Relaxed structures from a DFT study of the Mo-terminated A15 Mo3Al(001) / 7 atomic planes of Ta-terminated rock-salt TaN(111) / Mo-terminated A15 Mo3Al(001) junction

They can include metastable forms and reference structures, such as a clean host or a free molecule. Learned potentials proposed many of the starting structures, and made any amorphous part.

The stack (Al40Mo120N45Ta60), relaxed in r2SCAN under constraints:
265
Lattice="11.1097 0 0 0.1437 11.1069 0 0 0 42" pbc="T T F"
Mo 3.922 2.209 6.5
Al 6.698 2.21 6.5
Mo 9.474 2.21 6.5
Al 2.283 4.431 6.5
Mo 5.059 4.432 6.5
Mo 10.616 4.431 6.5
Mo 0.644 6.653 6.5
Mo 6.201 6.652 6.5
Al 8.977 6.653 6.5
Mo 1.786 8.874 6.5
Al 4.562 8.874 6.5
Mo 7.338 8.874 6.5
Al 0.147 11.095 6.5
Mo 2.923 11.096 6.5
Mo 8.481 11.095 6.5
Mo 1.143 2.21 7.733
Mo 7.838 4.431 7.733
Mo 3.422 6.653 7.733
Mo 10.117 8.874 7.733
Mo 5.702 11.095 7.733
Mo 10.008 0.543 8.967
Al 3.351 1.099 8.967
Mo 7.803 1.655 8.967
Mo 5.592 2.765 8.967
Al 10.045 3.321 8.967
Mo 3.388 3.877 8.967
Mo 1.177 4.986 8.967
Al 5.63 5.542 8.967
Mo 10.083 6.098 8.967
Mo 7.872 7.207 8.967
Al 1.215 7.763 8.967
Mo 5.668 8.319 8.967
Mo 3.457 9.429 8.967
Al 7.909 9.985 8.967
Mo 1.253 10.541 8.967
Mo 3.424 6.655 10.143
Mo 1.141 2.206 10.158
Mo 7.84 4.431 10.152
Mo 10.11 8.864 10.166
Mo 5.705 11.095 10.155
Mo 2.783 0.005 11.433
Mo 3.927 2.217 11.447
Al 2.274 4.423 11.443
Mo 5.059 4.428 11.398
Mo 10.614 4.429 11.446
Mo 0.628 6.649 11.447
Mo 6.203 6.669 11.396
Mo 1.772 8.877 11.444
Al 4.53 8.895 11.437
Al 11.231 11.102 11.43
Al 6.71 2.205 11.475
Mo 9.469 2.202 11.463
Al 8.971 6.659 11.47
Mo 7.337 8.888 11.467
Mo 8.461 11.086 11.497
Mo 1.163 2.204 12.617
Mo 7.86 4.437 12.581
Mo 3.376 6.65 12.572
Mo 10.093 8.865 12.625
Mo 5.71 11.103 12.598
Al 5.62 5.562 13.781
Mo 5.636 8.327 13.819
Mo 1.291 10.54 13.819
Al 1.226 7.782 13.943
Mo 10.026 0.481 14.01
Al 3.355 1.135 13.971
Mo 5.648 2.809 13.965
Al 10.037 3.263 13.955
Mo 3.418 3.909 13.964
Mo 1.162 4.992 14.001
Mo 10.053 6.059 14.004
Mo 7.794 7.221 14.023
Mo 7.826 1.639 14.118
Mo 3.422 9.419 14.119
Al 7.884 9.964 14.19
Mo 7.84 4.533 14.909
Mo 3.424 6.676 14.912
Mo 5.601 11.086 14.933
Mo 1.17 2.259 14.99
Mo 10.123 8.707 14.981
Ta 4.327 2.565 16.415
Ta 5.426 5.544 16.516
Ta 0.452 6.87 16.493
Ta 6.117 8.694 16.545
Ta 9.799 1.375 16.615
Ta 10.603 4.184 16.572
Ta 0.906 10.034 16.636
Ta 2.437 4.698 16.674
Ta 8.464 6.446 16.823
Ta 3.771 10.827 16.753
Ta 6.821 0.527 16.993
Ta 7.561 3.392 17.075
Ta 3.161 7.946 17.069
Ta 9.063 9.476 17.06
Ta 1.573 1.98 17.328
N 5.946 2.25 17.811
N 10.247 5.947 17.882
N 5.018 7.304 17.873
N 0.255 0.61 18.103
N 3.444 1.397 18.142
N 9.366 3.036 18.109
N 4.135 4.528 18.083
N 7.037 5.302 18.136
N 1.962 6.537 18.091
N 7.795 8.096 18.072
N 5.535 10.458 18.136
N 8.621 0.197 18.16
N 1.052 3.884 18.233
N 2.584 9.763 18.239
N 10.748 9.1 18.289
Ta 1.333 8.356 19.243
Ta 7.362 9.905 19.233
Ta 7.89 1.841 19.336
Ta 2.854 3.19 19.324
Ta 5.855 3.853 19.258
Ta 8.851 4.858 19.273
Ta 9.604 7.547 19.326
Ta 4.432 9.063 19.294
Ta 5.097 1.119 19.425
Ta 10.979 2.458 19.385
Ta 0.601 5.643 19.445
Ta 3.681 6.316 19.409
Ta 6.453 7.036 19.365
Ta 2.037 0.358 19.546
Ta 10.362 10.823 19.54
N 5.397 5.602 20.542
N 3.989 10.782 20.531
N 6.892 0.419 20.639
N 10.472 4.233 20.634
N 2.415 4.961 20.576
N 9.021 9.371 20.605
N 9.523 1.485 20.69
N 4.5 2.968 20.689
N 7.55 3.675 20.702
N 8.279 6.544 20.672
N 3.036 8.102 20.712
N 6.12 8.8 20.706
N 0.956 10.063 20.65
N 1.482 2.246 20.794
N 0.112 7.46 20.774
Ta 3.276 1.553 21.791
Ta 6.208 2.209 21.79
Ta 4.827 7.399 21.845
Ta 0.212 0.816 21.888
Ta 10.133 6.025 21.92
Ta 1.812 6.738 21.901
Ta 8.528 0.038 22.011
Ta 1.056 3.982 22.02
Ta 4.106 4.719 22.024
Ta 6.998 5.481 22.013
Ta 2.614 9.866 22.008
Ta 5.594 10.595 21.954
Ta 9.201 3.138 22.065
Ta 7.753 8.229 22.089
Ta 10.701 9.181 22.062
N 5.797 3.952 22.996
N 2.863 3.264 23.056
N 4.396 9.178 23.09
N 1.856 0.501 23.203
N 5.062 1.311 23.241
N 7.81 1.745 23.152
N 11.016 2.599 23.165
N 8.876 4.938 23.216
N 9.575 7.736 23.213
N 1.331 8.53 23.248
N 3.517 6.531 23.268
N 7.18 10.071 23.282
N 0.453 5.725 23.414
N 6.323 7.128 23.408
N 10.561 10.783 23.465
Ta 3.895 11.062 24.062
Ta 7.514 3.619 24.183
Ta 2.308 5.082 24.216
Ta 9.607 1.416 24.32
Ta 8.975 9.654 24.325
Ta 8.132 6.561 24.437
Ta 1.644 2.178 24.541
Ta 4.501 3.054 24.592
Ta 3.056 8.267 24.641
Ta 5.995 8.839 24.74
Ta 6.628 0.721 24.791
Ta 10.502 4.304 24.774
Ta 5.074 6.081 24.792
Ta 11.182 7.508 24.806
Ta 1.111 10.381 24.864
Mo 6.396 4.036 26.313
Mo 10.97 1.753 26.396
Mo 2.004 6.181 26.408
Mo 8.72 8.271 26.413
Mo 4.292 10.521 26.369
Al 8.652 2.823 27.032
Mo 8.575 0.071 27.181
Mo 2.026 3.43 27.205
Al 1.954 0.575 27.337
Mo 4.178 2.218 27.321
Al 4.219 5.023 27.332
Mo 8.743 5.56 27.264
Mo 6.492 6.739 27.302
Mo 4.276 7.807 27.309
Mo 2.015 8.911 27.345
Mo 10.908 9.998 27.323
Al 6.528 9.51 27.416
Mo 6.418 1.161 27.521
Mo 10.891 4.47 27.536
Al 10.922 7.237 27.524
Mo 10.836 1.708 28.72
Mo 6.455 3.912 28.686
Mo 2.055 6.156 28.741
Mo 8.701 8.365 28.746
Mo 4.277 10.571 28.722
Mo 8.087 1.714 29.843
Al 7.575 6.133 29.834
Al 9.839 10.598 29.838
Mo 2.51 1.691 29.867
Al 5.277 1.713 29.9
Al 0.909 3.906 29.894
Mo 3.663 3.926 29.852
Mo 9.201 3.909 29.859
Mo 4.807 6.143 29.86
Mo 10.342 6.133 29.924
Mo 0.378 8.373 29.915
Al 3.16 8.368 29.876
Mo 5.934 8.359 29.883
Mo 1.51 10.584 29.867
Mo 7.077 10.595 29.888
Mo 6.44 3.931 31.148
Mo 10.847 1.701 31.163
Mo 2.017 6.141 31.174
Mo 8.709 8.361 31.17
Mo 4.299 10.587 31.166
Mo 8.602 0.033 32.353
Al 1.945 0.589 32.353
Mo 6.398 1.145 32.353
Mo 4.187 2.254 32.353
Al 8.64 2.81 32.353
Mo 1.983 3.366 32.353
Mo 10.882 4.476 32.353
Al 4.225 5.032 32.353
Mo 8.677 5.588 32.353
Mo 6.466 6.697 32.353
Al 10.919 7.253 32.353
Mo 4.262 7.809 32.353
Mo 2.051 8.918 32.353
Al 6.504 9.474 32.353
Mo 10.957 10.03 32.353
Mo 10.847 1.7 33.587
Mo 6.432 3.921 33.587
Mo 2.017 6.142 33.587
Mo 8.712 8.364 33.587
Mo 4.297 10.585 33.587
Mo 2.516 1.699 34.82
Al 5.293 1.7 34.82
Mo 8.069 1.7 34.82
Al 0.877 3.921 34.82
Mo 3.653 3.921 34.82
Mo 9.211 3.92 34.82
Mo 4.796 6.142 34.82
Al 7.572 6.142 34.82
Mo 10.348 6.143 34.82
Mo 0.381 8.363 34.82
Al 3.157 8.364 34.82
Mo 5.933 8.364 34.82
Mo 1.518 10.586 34.82
Mo 7.075 10.585 34.82
Al 9.851 10.585 34.82

The stack (Al40Mo120N45Ta60), relaxed in r2SCAN under constraints:
265
Lattice="11.1097 0 0 0.1437 11.1069 0 0 0 42" pbc="T T F"
Al 0 0 6.5
Mo 2.776 0 6.5
Mo 8.334 0 6.5
Mo 3.918 2.221 6.5
Al 6.695 2.221 6.5
Mo 9.471 2.222 6.5
Al 2.279 4.443 6.5
Mo 5.056 4.443 6.5
Mo 10.613 4.442 6.5
Mo 0.64 6.665 6.5
Mo 6.198 6.664 6.5
Al 8.974 6.664 6.5
Mo 1.783 8.885 6.5
Al 4.559 8.886 6.5
Mo 7.335 8.886 6.5
Mo 5.555 0 7.733
Mo 1.14 2.221 7.733
Mo 7.834 4.443 7.733
Mo 3.419 6.664 7.733
Mo 10.114 8.886 7.733
Mo 10.004 0.555 8.967
Al 3.347 1.111 8.967
Mo 7.8 1.667 8.967
Mo 5.589 2.776 8.967
Al 10.042 3.332 8.967
Mo 3.385 3.888 8.967
Mo 1.174 4.997 8.967
Al 5.627 5.553 8.967
Mo 10.079 6.109 8.967
Mo 7.869 7.219 8.967
Al 1.212 7.775 8.967
Mo 5.664 8.331 8.967
Mo 3.453 9.44 8.967
Al 7.906 9.996 8.967
Mo 1.249 10.552 8.967
Mo 3.419 6.663 10.145
Mo 1.143 2.228 10.163
Mo 7.836 4.446 10.156
Mo 10.111 8.884 10.152
Mo 5.697 11.104 10.164
Al 11.077 0.016 11.416
Al 6.728 2.209 11.422
Mo 5.055 4.435 11.4
Mo 0.64 6.646 11.425
Mo 6.202 6.679 11.417
Mo 1.786 8.894 11.404
Mo 2.792 0.012 11.455
Mo 3.904 2.21 11.453
Mo 9.478 2.229 11.496
Al 2.288 4.426 11.485
Mo 10.616 4.436 11.477
Al 8.975 6.662 11.456
Al 4.551 8.898 11.487
Mo 7.33 8.889 11.457
Mo 8.47 11.102 11.468
Mo 5.546 0.023 12.611
Mo 1.15 2.21 12.616
Mo 7.859 4.45 12.605
Mo 3.418 6.657 12.564
Mo 10.096 8.872 12.589
Mo 5.581 2.768 13.76
Al 5.599 5.538 13.807
Al 1.228 7.802 13.833
Mo 1.262 10.562 13.753
Mo 1.195 5.017 13.992
Mo 10.111 6.104 14.014
Mo 7.842 7.233 13.997
Mo 5.635 8.307 14.014
Al 7.922 9.995 13.999
Mo 9.989 0.497 14.1
Al 10.009 3.327 14.073
Mo 3.437 3.829 14.131
Mo 3.426 9.487 14.122
Al 3.362 1.111 14.21
Mo 7.806 1.734 14.185
Mo 7.776 4.553 14.949
Mo 3.417 6.655 14.889
Mo 10.136 8.81 14.934
Mo 1.096 2.22 14.964
Mo 5.781 11.092 14.956
Ta 5.972 6.12 16.446
Ta 1.588 10.298 16.449
Ta 11.084 4.436 16.538
Ta 0.838 7.293 16.541
Ta 5.402 2.895 16.582
Ta 6.985 8.832 16.56
Ta 9.02 6.659 16.71
Ta 7.558 0.579 16.771
Ta 10.391 1.47 16.795
Ta 3.116 5.044 16.893
Ta 3.875 8.217 16.864
Ta 2.432 2.135 17.031
Ta 8.285 3.481 17.096
Ta 4.688 11.067 17.137
Ta 9.852 9.525 17.238
N 1.278 5.601 17.816
N 7.225 7.057 17.927
N 2.613 0.303 18.033
N 11.241 10.898 17.985
N 5.852 1.268 18.106
N 9.499 4.933 18.058
N 4.387 6.342 18.05
N 2.164 8.513 18.053
N 0.693 2.491 18.242
N 3.727 3.315 18.206
N 10.391 7.663 18.209
N 5.262 9.184 18.17
N 8.021 10.013 18.204
N 8.761 1.729 18.296
N 6.595 3.959 18.257
Ta 10.115 3.161 19.317
Ta 1.858 3.985 19.334
Ta 4.95 4.668 19.29
Ta 7.779 5.483 19.337
Ta 2.587 6.657 19.307
Ta 0.543 9.088 19.293
Ta 6.376 10.569 19.344
Ta 10.908 5.866 19.359
Ta 5.676 7.383 19.443
Ta 8.549 8.142 19.393
Ta 3.459 9.883 19.386
Ta 9.388 0.025 19.453
Ta 1.094 0.724 19.497
Ta 4.078 1.5 19.483
Ta 7.017 2.188 19.568
N 2.341 2.201 20.533
N 3.87 8.026 20.503
N 8.331 3.609 20.555
N 0.899 7.342 20.594
N 6.865 8.842 20.574
N 10.442 1.425 20.675
N 5.264 2.858 20.666
N 3.291 4.92 20.697
N 9.222 6.352 20.69
N 9.904 9.442 20.682
N 7.655 0.435 20.769
N 0.222 4.168 20.81
N 6.214 5.576 20.831
N 1.834 10.043 20.789
N 4.828 10.859 20.859
Ta 1.537 5.589 21.795
Ta 2.88 0.395 21.92
Ta 4.476 6.277 21.879
Ta 7.459 7.052 21.867
Ta 10.278 7.753 21.912
Ta 8.755 1.911 22.005
Ta 0.777 2.294 22.027
Ta 6.696 3.793 22.031
Ta 9.55 4.617 22.047
Ta 2.322 8.316 22.018
Ta 5.24 9.001 21.976
Ta 0.15 10.743 21.973
Ta 5.969 1.12 22.055
Ta 3.604 3.11 22.074
Ta 8.155 9.796 22.071
N 1.959 3.82 23.105
N 7.861 5.286 23.123
N 10.906 6.049 23.068
N 9.273 0.114 23.155
N 4.827 4.465 23.156
N 0.678 8.872 23.161
N 3.438 9.701 23.192
N 4.169 1.433 23.312
N 10.165 2.845 23.306
N 2.7 6.509 23.256
N 5.942 7.473 23.332
N 6.533 10.371 23.311
N 1.331 0.721 23.436
N 8.567 7.988 23.378
N 7.277 2.175 23.549
Ta 9.957 9.359 24.127
Ta 4.011 7.815 24.221
Ta 0.27 4.297 24.267
Ta 6.122 5.641 24.337
Ta 5.437 2.732 24.466
Ta 4.822 10.663 24.505
Ta 9.274 6.309 24.564
Ta 0.998 7.199 24.598
Ta 10.645 1.121 24.653
Ta 7.716 0.484 24.824
Ta 8.579 3.344 24.825
Ta 3.153 4.881 24.78
Ta 1.715 10.053 24.802
Ta 2.584 1.656 24.917
Ta 7.11 8.583 24.915
Mo 0.785 3.229 26.414
Mo 7.466 5.569 26.402
Mo 2.93 7.808 26.406
Mo 9.679 10.08 26.428
Mo 5.145 1.129 26.474
Mo 5.126 3.956 27.23
Mo 0.757 6.05 27.179
Al 5.2 6.674 27.157
Mo 5.281 9.405 27.247
Mo 9.56 1.679 27.349
Al 9.663 4.457 27.287
Mo 9.683 7.287 27.261
Mo 0.718 0.55 27.366
Mo 7.367 2.769 27.372
Al 0.783 8.895 27.364
Mo 3.071 10.585 27.35
Al 7.477 11.091 27.533
Al 2.963 2.247 27.555
Mo 2.982 5.016 27.602
Mo 7.445 8.33 27.611
Mo 7.412 5.574 28.748
Mo 5.143 1.128 28.799
Mo 0.703 3.334 28.758
Mo 3.016 7.761 28.752
Mo 9.719 10.018 28.775
Mo 2.36 1.106 29.946
Mo 7.922 1.138 29.939
Al 10.696 1.122 29.908
Mo 9.055 3.348 29.887
Al 6.274 3.358 29.878
Al 1.834 5.574 29.942
Mo 4.658 5.574 29.91
Mo 10.194 5.555 29.867
Mo 0.235 7.789 29.895
Mo 5.77 7.773 29.91
Al 8.595 7.768 29.948
Mo 1.375 10.002 29.907
Al 4.154 9.993 29.878
Mo 3.507 3.349 29.963
Mo 6.92 9.997 29.96
Mo 5.143 1.121 31.218
Mo 0.726 3.338 31.207
Mo 7.419 5.557 31.201
Mo 3.009 7.788 31.2
Mo 9.704 10.007 31.212
Al 7.351 0.009 32.397
Mo 0.694 0.565 32.397
Mo 9.593 1.674 32.397
Al 2.936 2.23 32.397
Mo 7.389 2.786 32.397
Mo 5.178 3.896 32.397
Al 9.63 4.452 32.397
Mo 2.973 5.008 32.397
Mo 0.762 6.117 32.397
Al 5.215 6.673 32.397
Mo 9.668 7.229 32.397
Mo 7.457 8.338 32.397
Al 0.8 8.895 32.397
Mo 5.253 9.45 32.397
Mo 3.042 10.56 32.397
Mo 5.143 1.12 33.631
Mo 0.728 3.341 33.631
Mo 7.423 5.562 33.631
Mo 3.008 7.784 33.631
Mo 9.702 10.005 33.631
Mo 2.365 1.12 34.864
Mo 7.922 1.119 34.864
Al 10.698 1.12 34.864
Mo 3.507 3.341 34.864
Al 6.283 3.341 34.864
Mo 9.059 3.342 34.864
Al 1.868 5.562 34.864
Mo 4.644 5.563 34.864
Mo 10.202 5.562 34.864
Mo 0.229 7.784 34.864
Mo 5.786 7.783 34.864
Al 8.563 7.784 34.864
Mo 1.371 10.005 34.864
Al 4.147 10.005 34.864
Mo 6.923 10.006 34.864

The stack (Al40Mo120N45Ta60), relaxed in r2SCAN under constraints:
265
Lattice="11.1097 0 0 0.1437 11.1069 0 0 0 42" pbc="T T F"
Mo 3.922 2.209 6.5
Al 6.698 2.21 6.5
Mo 9.474 2.21 6.5
Al 2.283 4.431 6.5
Mo 5.059 4.432 6.5
Mo 10.616 4.431 6.5
Mo 0.644 6.653 6.5
Mo 6.201 6.652 6.5
Al 8.977 6.653 6.5
Mo 1.786 8.874 6.5
Al 4.562 8.874 6.5
Mo 7.338 8.874 6.5
Al 0.147 11.095 6.5
Mo 2.923 11.096 6.5
Mo 8.481 11.095 6.5
Mo 1.143 2.21 7.733
Mo 7.838 4.431 7.733
Mo 3.422 6.653 7.733
Mo 10.117 8.874 7.733
Mo 5.702 11.095 7.733
Mo 10.008 0.543 8.967
Al 3.351 1.099 8.967
Mo 7.803 1.655 8.967
Mo 5.592 2.765 8.967
Al 10.045 3.321 8.967
Mo 3.388 3.877 8.967
Mo 1.177 4.986 8.967
Al 5.63 5.542 8.967
Mo 10.083 6.098 8.967
Mo 7.872 7.207 8.967
Al 1.215 7.763 8.967
Mo 5.668 8.319 8.967
Mo 3.457 9.429 8.967
Al 7.909 9.985 8.967
Mo 1.253 10.541 8.967
Mo 3.424 6.655 10.15
Mo 10.117 8.875 10.146
Mo 1.145 2.212 10.157
Mo 7.835 4.429 10.155
Mo 5.695 11.086 10.17
Al 11.078 0.003 11.414
Al 6.717 2.197 11.42
Mo 5.056 4.425 11.428
Mo 0.645 6.642 11.409
Mo 6.198 6.66 11.442
Al 8.972 6.651 11.446
Mo 1.791 8.88 11.393
Mo 2.791 0 11.455
Mo 3.904 2.196 11.473
Mo 9.48 2.218 11.456
Al 2.293 4.418 11.489
Mo 10.623 4.431 11.455
Al 4.558 8.884 11.488
Mo 7.327 8.876 11.466
Mo 8.469 11.089 11.474
Mo 1.152 2.194 12.599
Mo 7.857 4.451 12.599
Mo 3.433 6.652 12.575
Mo 10.088 8.858 12.58
Mo 5.683 11.104 12.631
Mo 5.569 2.749 13.787
Al 1.221 7.778 13.809
Mo 1.251 10.544 13.75
Al 5.602 5.507 13.906
Mo 7.814 1.697 14.023
Al 10.034 3.335 13.987
Mo 1.221 5.017 14.016
Mo 10.116 6.102 13.977
Mo 7.853 7.212 14.022
Mo 5.641 8.279 14.033
Al 7.924 9.988 14.015
Mo 9.972 0.481 14.122
Mo 3.394 9.462 14.068
Mo 3.416 3.824 14.155
Al 3.333 1.082 14.287
Mo 1.025 2.158 14.928
Mo 7.823 4.486 14.945
Mo 3.405 6.709 14.902
Mo 10.158 8.83 14.909
Mo 5.752 11.026 14.988
Ta 5.337 3.115 16.546
Ta 11.009 4.586 16.483
Ta 0.897 7.43 16.534
Ta 1.549 10.647 16.52
Ta 6.122 6.142 16.605
Ta 6.984 8.939 16.567
Ta 7.509 0.81 16.731
Ta 9.033 6.719 16.666
Ta 10.344 1.697 16.784
Ta 3.957 8.38 16.875
Ta 2.366 2.433 17.012
Ta 3.155 5.291 16.991
Ta 4.461 0.213 17.127
Ta 9.801 9.896 17.085
Ta 8.229 3.882 17.239
N 1.576 4.181 17.875
N 4.973 4.832 18.024
N 5.756 7.857 18.007
N 8.596 8.428 18.014
N 0.557 9.235 17.972
N 3.137 10.014 17.962
N 6.916 2.533 18.081
N 10.792 6.4 18.064
N 2.51 7.212 18.087
N 1.001 1.237 18.179
N 4.186 2.05 18.197
N 10.126 3.352 18.161
N 7.724 5.767 18.213
N 9.116 0.599 18.269
N 6.365 10.941 18.276
Ta 4.343 6.633 19.169
Ta 2.802 0.615 19.278
Ta 3.469 3.759 19.312
Ta 9.513 5.11 19.267
Ta 1.44 5.768 19.302
Ta 5.012 9.561 19.272
Ta 8.06 10.207 19.338
Ta 11.038 10.988 19.275
Ta 6.555 4.362 19.411
Ta 10.308 8.207 19.395
Ta 2.115 8.894 19.43
Ta 8.702 2.304 19.526
Ta 0.697 3.036 19.461
Ta 7.358 7.548 19.479
Ta 5.831 1.603 19.564
N 0.881 7.459 20.532
N 7.553 0.842 20.649
N 10.504 1.644 20.572
N 2.479 2.341 20.616
N 5.991 6.146 20.588
N 9.091 6.829 20.614
N 3.984 8.24 20.628
N 4.488 0.26 20.654
N 5.137 3.388 20.679
N 11.14 4.799 20.694
N 3.129 5.482 20.719
N 6.642 9.287 20.691
N 9.727 9.984 20.736
N 1.568 10.786 20.659
N 8.24 4.169 20.776
Ta 3.29 10.024 21.743
Ta 1.763 4.08 21.829
Ta 8.424 8.591 21.846
Ta 0.419 9.324 21.782
Ta 7.006 2.733 21.878
Ta 9.923 3.421 21.913
Ta 2.566 7.265 21.896
Ta 9.192 0.64 22.032
Ta 1.061 1.421 21.97
Ta 4.109 2.067 22.035
Ta 7.681 5.86 22.006
Ta 10.717 6.518 22.041
Ta 5.652 7.869 21.995
Ta 6.319 11.013 22.029
Ta 4.777 4.994 22.138
N 2.756 0.686 23.031
N 11.114 11.029 23.038
N 1.397 5.861 23.094
N 10.104 8.277 23.146
N 4.935 9.577 23.11
N 8.12 10.39 23.128
N 6.61 4.415 23.22
N 9.438 5.228 23.244
N 2.204 9.095 23.226
N 5.983 1.614 23.346
N 8.564 2.393 23.336
N 0.525 3.199 23.293
N 3.365 3.771 23.301
N 4.148 6.795 23.283
N 7.545 7.446 23.433
Ta 0.892 7.746 24.068
Ta 4.516 0.307 24.179
Ta 10.429 1.732 24.222
Ta 5.966 6.337 24.316
Ta 6.755 9.195 24.295
Ta 5.163 3.248 24.433
Ta 9.887 9.932 24.523
Ta 0.088 4.91 24.642
Ta 1.612 10.818 24.577
Ta 2.136 2.69 24.74
Ta 2.999 5.486 24.702
Ta 7.572 0.981 24.787
Ta 8.224 4.198 24.773
Ta 9.221 7.042 24.824
Ta 3.783 8.511 24.76
Mo 3.369 0.606 26.319
Mo 10.073 2.799 26.398
Mo 5.716 4.92 26.405
Mo 1.298 7.144 26.362
Mo 8.096 9.471 26.379
Al 5.788 10.548 27.02
Mo 10.115 0.041 27.186
Mo 5.728 2.168 27.24
Mo 5.705 7.805 27.153
Al 1.197 1.642 27.293
Mo 3.48 3.35 27.275
Mo 1.268 4.418 27.285
Mo 10.115 5.528 27.33
Mo 7.9 6.613 27.291
Al 10.197 8.295 27.32
Mo 1.307 9.933 27.285
Al 3.52 6.123 27.401
Al 7.9 3.852 27.499
Mo 3.553 8.88 27.519
Mo 7.871 1.086 27.557
Mo 3.438 0.526 28.676
Mo 10.143 2.772 28.728
Mo 5.689 4.978 28.733
Mo 1.264 7.179 28.708
Mo 7.969 9.436 28.708
Mo 0.652 0.541 29.833
Al 4.563 2.746 29.819
Mo 1.794 2.754 29.841
Al 6.828 7.212 29.818
Mo 5.217 9.434 29.834
Mo 6.186 0.523 29.852
Al 9.009 0.52 29.893
Mo 7.33 2.75 29.914
Al 0.149 4.979 29.861
Mo 2.923 4.97 29.865
Mo 8.476 4.989 29.898
Mo 4.065 7.205 29.878
Mo 9.608 7.199 29.853
Al 2.404 9.433 29.887
Mo 10.751 9.412 29.851
Mo 3.426 0.544 31.137
Mo 10.114 2.756 31.161
Mo 5.697 4.976 31.157
Mo 1.286 7.201 31.152
Mo 7.976 9.419 31.15
Mo 7.868 1.09 32.34
Al 1.211 1.646 32.34
Mo 5.664 2.202 32.34
Mo 3.453 3.311 32.34
Al 7.906 3.867 32.34
Mo 1.249 4.423 32.34
Mo 10.148 5.533 32.34
Al 3.491 6.089 32.34
Mo 7.944 6.645 32.34
Mo 5.733 7.754 32.34
Al 10.185 8.31 32.34
Mo 3.529 8.866 32.34
Mo 1.318 9.975 32.34
Al 5.77 10.531 32.34
Mo 10.223 11.087 32.34
Mo 3.419 0.535 33.575
Mo 10.114 2.756 33.575
Mo 5.698 4.978 33.575
Mo 1.283 7.199 33.575
Mo 7.978 9.421 33.575
Mo 0.64 0.536 34.807
Mo 6.198 0.535 34.807
Al 8.974 0.535 34.807
Mo 1.783 2.756 34.807
Al 4.559 2.756 34.807
Mo 7.335 2.757 34.807
Al 0.144 4.978 34.807
Mo 2.92 4.978 34.807
Mo 8.477 4.977 34.807
Mo 4.062 7.199 34.807
Al 6.838 7.199 34.807
Mo 9.614 7.2 34.807
Al 2.423 9.421 34.807
Mo 5.199 9.421 34.807
Mo 10.757 9.42 34.807
